Relaxed surfaces of Cu2Fe15Co12Ga3 (P4/mmm)

Miller indices refer to the conventional cell with roughly a = 4.0 Å, c = 22.8 Å. A slab's termination, or an adsorbate's site, needn't be the most stable one. Unless it was free, the lattice is the bulk crystal's, which may come from another functional.

A (001) slab with H added as an adsorbate (24 Co, 4 Cu, 30 Fe, 6 Ga and 1 H atoms, net moment 120 μB), relaxed in RPBE with the first 52 atoms held:
65
Lattice="4.0744 4.0744 0 -4.0744 4.0744 0 0 0 35.8905" pbc="T T F"
Cu 0 0 5.793
Cu -2.037 2.037 5.791
Cu 2.037 2.037 5.791
Cu 0 4.074 5.793
Fe 0 2.037 7.301
Fe -2.037 4.074 7.301
Fe 2.037 4.074 7.301
Fe 0 6.112 7.301
Fe 0 0 8.809
Fe -2.037 2.037 8.765
Fe 2.037 2.037 8.765
Fe 0 4.074 8.809
Co 0 2.037 10.198
Co -2.037 4.074 10.198
Co 2.037 4.074 10.198
Co 0 6.112 10.198
Ga 0 0 11.677
Fe -2.037 2.037 11.652
Fe 2.037 2.037 11.652
Ga 0 4.074 11.677
Co 0 2.037 13.158
Co -2.037 4.074 13.158
Co 2.037 4.074 13.158
Co 0 6.112 13.158
Fe 0 0 14.561
Fe -2.037 2.037 14.555
Fe 2.037 2.037 14.555
Fe 0 4.074 14.561
Co 0 2.037 15.969
Co -2.037 4.074 15.969
Co 2.037 4.074 15.969
Co 0 6.112 15.969
Ga 0 0 17.449
Fe -2.037 2.037 17.449
Fe 2.037 2.037 17.449
Ga 0 4.074 17.449
Co 0 2.037 18.93
Co -2.037 4.074 18.93
Co 2.037 4.074 18.93
Co 0 6.112 18.93
Fe 0 0 20.338
Fe -2.037 2.037 20.343
Fe 2.037 2.037 20.343
Fe 0 4.074 20.338
Co 0 2.037 21.741
Co -2.037 4.074 21.741
Co 2.037 4.074 21.741
Co 0 6.112 21.741
Ga 0 0 23.222
Fe -2.037 2.037 23.247
Fe 2.037 2.037 23.247
Ga 0 4.074 23.222
Co 0.007 2.037 24.685
Co -2.037 4.082 24.685
Co 2.037 4.067 24.685
Co -0.007 6.112 24.685
Fe 0 0 26.091
Fe -2.037 2.037 26.132
Fe 0 4.074 26.091
Fe 2.037 2.037 26.198
Fe -0.061 2.037 27.543
Fe -2.037 4.013 27.543
Fe 2.037 4.136 27.543
Fe 0.061 6.112 27.543
H 2.037 2.037 27.946

A (001) slab with H added as an adsorbate (24 Co, 4 Cu, 30 Fe, 6 Ga and 1 H atoms, net moment 119.8 μB), relaxed in RPBE with the first 52 atoms held:
65
Lattice="4.0744 4.0744 0 -4.0744 4.0744 0 0 0 35.8905" pbc="T T F"
Cu 0 0 5.793
Cu -2.037 2.037 5.791
Cu 2.037 2.037 5.791
Cu 0 4.074 5.793
Fe 0 2.037 7.301
Fe -2.037 4.074 7.301
Fe 2.037 4.074 7.301
Fe 0 6.112 7.301
Fe 0 0 8.809
Fe -2.037 2.037 8.765
Fe 2.037 2.037 8.765
Fe 0 4.074 8.809
Co 0 2.037 10.198
Co -2.037 4.074 10.198
Co 2.037 4.074 10.198
Co 0 6.112 10.198
Ga 0 0 11.677
Fe -2.037 2.037 11.652
Fe 2.037 2.037 11.652
Ga 0 4.074 11.677
Co 0 2.037 13.158
Co -2.037 4.074 13.158
Co 2.037 4.074 13.158
Co 0 6.112 13.158
Fe 0 0 14.561
Fe -2.037 2.037 14.555
Fe 2.037 2.037 14.555
Fe 0 4.074 14.561
Co 0 2.037 15.969
Co -2.037 4.074 15.969
Co 2.037 4.074 15.969
Co 0 6.112 15.969
Ga 0 0 17.449
Fe -2.037 2.037 17.449
Fe 2.037 2.037 17.449
Ga 0 4.074 17.449
Co 0 2.037 18.93
Co -2.037 4.074 18.93
Co 2.037 4.074 18.93
Co 0 6.112 18.93
Fe 0 0 20.338
Fe -2.037 2.037 20.343
Fe 2.037 2.037 20.343
Fe 0 4.074 20.338
Co 0 2.037 21.741
Co -2.037 4.074 21.741
Co 2.037 4.074 21.741
Co 0 6.112 21.741
Ga 0 0 23.222
Fe -2.037 2.037 23.247
Fe 2.037 2.037 23.247
Ga 0 4.074 23.222
Co -0.016 2.032 24.691
Co -2.028 4.077 24.691
Co 2.043 4.091 24.691
Co -0.003 6.102 24.691
Fe 2.011 2.064 26.13
Fe -4.056 4.056 26.082
Fe 0.016 4.059 26.096
Fe -2.059 2.059 26.178
Fe -0.043 1.923 27.564
Fe 2.152 4.118 27.564
Fe -1.956 4.207 27.555
Fe -0.133 6.03 27.555
H -1.895 1.895 27.955

A (001) slab with H added as an adsorbate (24 Co, 4 Cu, 30 Fe, 6 Ga and 1 H atoms, net moment 120 μB), relaxed in RPBE with the first 52 atoms held:
65
Lattice="4.0744 4.0744 0 -4.0744 4.0744 0 0 0 35.8905" pbc="T T F"
Cu 0 0 5.793
Cu -2.037 2.037 5.791
Cu 2.037 2.037 5.791
Cu 0 4.074 5.793
Fe 0 2.037 7.301
Fe -2.037 4.074 7.301
Fe 2.037 4.074 7.301
Fe 0 6.112 7.301
Fe 0 0 8.809
Fe -2.037 2.037 8.765
Fe 2.037 2.037 8.765
Fe 0 4.074 8.809
Co 0 2.037 10.198
Co -2.037 4.074 10.198
Co 2.037 4.074 10.198
Co 0 6.112 10.198
Ga 0 0 11.677
Fe -2.037 2.037 11.652
Fe 2.037 2.037 11.652
Ga 0 4.074 11.677
Co 0 2.037 13.158
Co -2.037 4.074 13.158
Co 2.037 4.074 13.158
Co 0 6.112 13.158
Fe 0 0 14.561
Fe -2.037 2.037 14.555
Fe 2.037 2.037 14.555
Fe 0 4.074 14.561
Co 0 2.037 15.969
Co -2.037 4.074 15.969
Co 2.037 4.074 15.969
Co 0 6.112 15.969
Ga 0 0 17.449
Fe -2.037 2.037 17.449
Fe 2.037 2.037 17.449
Ga 0 4.074 17.449
Co 0 2.037 18.93
Co -2.037 4.074 18.93
Co 2.037 4.074 18.93
Co 0 6.112 18.93
Fe 0 0 20.338
Fe -2.037 2.037 20.343
Fe 2.037 2.037 20.343
Fe 0 4.074 20.338
Co 0 2.037 21.741
Co -2.037 4.074 21.741
Co 2.037 4.074 21.741
Co 0 6.112 21.741
Ga 0 0 23.222
Fe -2.037 2.037 23.247
Fe 2.037 2.037 23.247
Ga 0 4.074 23.222
Co -0.01 2.046 24.692
Co -2.028 4.065 24.692
Co 2.046 4.069 24.699
Co -0.006 6.12 24.699
Fe 0.021 0.021 26.1
Fe 2.015 2.015 26.13
Fe 0.024 4.098 26.105
Fe 2.014 6.089 26.143
Fe -0.088 2.139 27.545
Fe -1.936 3.987 27.545
Fe 2.12 3.977 27.595
Fe -0.097 6.194 27.595
H 3.033 3.033 28.704

A (001) slab (24 Co, 4 Cu, 30 Fe and 6 Ga atoms, net moment 120.1 μB), relaxed in RPBE with the first 52 atoms held:
64
Lattice="4.0744 4.0744 0 -4.0744 4.0744 0 0 0 35.8905" pbc="T T F"
Cu 0 0 5.793
Cu -2.037 2.037 5.791
Cu 2.037 2.037 5.791
Cu 0 4.074 5.793
Fe 0 2.037 7.301
Fe -2.037 4.074 7.301
Fe 2.037 4.074 7.301
Fe 0 6.112 7.301
Fe 0 0 8.809
Fe -2.037 2.037 8.765
Fe 2.037 2.037 8.765
Fe 0 4.074 8.809
Co 0 2.037 10.198
Co -2.037 4.074 10.198
Co 2.037 4.074 10.198
Co 0 6.112 10.198
Ga 0 0 11.677
Fe -2.037 2.037 11.652
Fe 2.037 2.037 11.652
Ga 0 4.074 11.677
Co 0 2.037 13.158
Co -2.037 4.074 13.158
Co 2.037 4.074 13.158
Co 0 6.112 13.158
Fe 0 0 14.561
Fe -2.037 2.037 14.555
Fe 2.037 2.037 14.555
Fe 0 4.074 14.561
Co 0 2.037 15.969
Co -2.037 4.074 15.969
Co 2.037 4.074 15.969
Co 0 6.112 15.969
Ga 0 0 17.449
Fe -2.037 2.037 17.449
Fe 2.037 2.037 17.449
Ga 0 4.074 17.449
Co 0 2.037 18.93
Co -2.037 4.074 18.93
Co 2.037 4.074 18.93
Co 0 6.112 18.93
Fe 0 0 20.338
Fe -2.037 2.037 20.343
Fe 2.037 2.037 20.343
Fe 0 4.074 20.338
Co 0 2.037 21.741
Co -2.037 4.074 21.741
Co 2.037 4.074 21.741
Co 0 6.112 21.741
Ga 0 0 23.222
Fe -2.037 2.037 23.247
Fe 2.037 2.037 23.247
Ga 0 4.074 23.222
Co -0.011 2.031 24.695
Co -2.03 4.082 24.689
Co 2.044 4.086 24.695
Co -0.008 6.105 24.689
Fe -2.057 2.057 26.143
Fe 2.02 2.054 26.138
Fe -4.056 4.056 26.107
Fe 0.01 4.064 26.107
Fe -0.067 1.953 27.552
Fe 2.121 4.142 27.552
Fe -1.963 4.16 27.561
Fe -0.085 6.038 27.561

A (001) slab with N added as an adsorbate (24 Co, 4 Cu, 30 Fe, 6 Ga and 1 N atoms, net moment 119.8 μB), relaxed in RPBE with the first 52 atoms held:
65
Lattice="4.0744 4.0744 0 -4.0744 4.0744 0 0 0 35.8905" pbc="T T F"
Cu 0 0 5.793
Cu -2.037 2.037 5.791
Cu 2.037 2.037 5.791
Cu 0 4.074 5.793
Fe 0 2.037 7.301
Fe -2.037 4.074 7.301
Fe 2.037 4.074 7.301
Fe 0 6.112 7.301
Fe 0 0 8.809
Fe -2.037 2.037 8.765
Fe 2.037 2.037 8.765
Fe 0 4.074 8.809
Co 0 2.037 10.198
Co -2.037 4.074 10.198
Co 2.037 4.074 10.198
Co 0 6.112 10.198
Ga 0 0 11.677
Fe -2.037 2.037 11.652
Fe 2.037 2.037 11.652
Ga 0 4.074 11.677
Co 0 2.037 13.158
Co -2.037 4.074 13.158
Co 2.037 4.074 13.158
Co 0 6.112 13.158
Fe 0 0 14.561
Fe -2.037 2.037 14.555
Fe 2.037 2.037 14.555
Fe 0 4.074 14.561
Co 0 2.037 15.969
Co -2.037 4.074 15.969
Co 2.037 4.074 15.969
Co 0 6.112 15.969
Ga 0 0 17.449
Fe -2.037 2.037 17.449
Fe 2.037 2.037 17.449
Ga 0 4.074 17.449
Co 0 2.037 18.93
Co -2.037 4.074 18.93
Co 2.037 4.074 18.93
Co 0 6.112 18.93
Fe 0 0 20.338
Fe -2.037 2.037 20.343
Fe 2.037 2.037 20.343
Fe 0 4.074 20.338
Co 0 2.037 21.741
Co -2.037 4.074 21.741
Co 2.037 4.074 21.741
Co 0 6.112 21.741
Ga 0 0 23.222
Fe -2.037 2.037 23.247
Fe 2.037 2.037 23.247
Ga 0 4.074 23.222
Co 0 2.011 24.706
Co -2.064 4.075 24.706
Co 2.064 4.075 24.706
Co 0 6.138 24.706
Fe 0 4.075 25.986
Fe 0 0.001 26.185
Fe -2.037 2.037 26.161
Fe 2.037 2.037 26.161
Fe 0 2.149 27.592
Fe -1.925 4.075 27.591
Fe 1.925 4.075 27.591
Fe 0 5.998 27.59
N 0 4.074 28.029
